Relaxed surfaces of ZrGeTe3 (C2/m)

Miller indices refer to the conventional cell with roughly a = 7.2 Å, b = 12.2 Å, c = 7.4 Å, beta = 108.9°. A slab's termination, or an adsorbate's site, needn't be the most stable one. Unless it was free, the lattice is the bulk crystal's, which may come from another functional.

A (001) slab with CO added as an adsorbate (1 C, 4 Ge, 1 O, 12 Te and 4 Zr atoms), relaxed in r2SCAN+rVV10 with the first 12 atoms held:
22
Lattice="7.073 0 0 0 12.0186 0 0 0 18.9602" pbc="T T F"
Te 0.106 0 6.253
Te 3.643 6.009 6.253
Te 3.46 2.18 6.366
Te 6.996 3.83 6.366
Te 6.996 8.189 6.366
Te 3.46 9.839 6.366
Ge 4.681 0 7.024
Ge 1.144 6.009 7.024
Zr 1.2 1.848 8.23
Zr 4.736 4.161 8.23
Zr 4.736 7.857 8.23
Zr 1.2 10.171 8.23
Ge 4.785 0.004 9.435
Ge 1.255 6.013 9.436
Te 6.013 2.174 10.099
Te 2.476 3.837 10.098
Te 2.478 8.185 10.102
Te 6.01 9.849 10.092
Te 2.293 0 10.213
Te 5.832 6.007 10.206
C 6.21 8 13.397
O 0.256 7.903 13.492

A (001) slab (4 Ge, 12 Te and 4 Zr atoms), relaxed in r2SCAN+rVV10 with the first 12 atoms held:
20
Lattice="7.073 0 0 0 12.0186 0 0 0 18.9602" pbc="T T F"
Te 0.106 0 6.253
Te 3.643 6.009 6.253
Te 3.46 2.18 6.366
Te 6.996 3.83 6.366
Te 6.996 8.189 6.366
Te 3.46 9.839 6.366
Ge 4.681 0 7.024
Ge 1.144 6.009 7.024
Zr 1.2 1.848 8.23
Zr 4.736 4.161 8.23
Zr 4.736 7.857 8.23
Zr 1.2 10.171 8.23
Ge 4.785 0.004 9.435
Ge 1.255 6.013 9.436
Te 6.013 2.174 10.099
Te 2.476 3.837 10.098
Te 2.478 8.185 10.102
Te 6.01 9.849 10.092
Te 2.293 0 10.213
Te 5.832 6.007 10.206
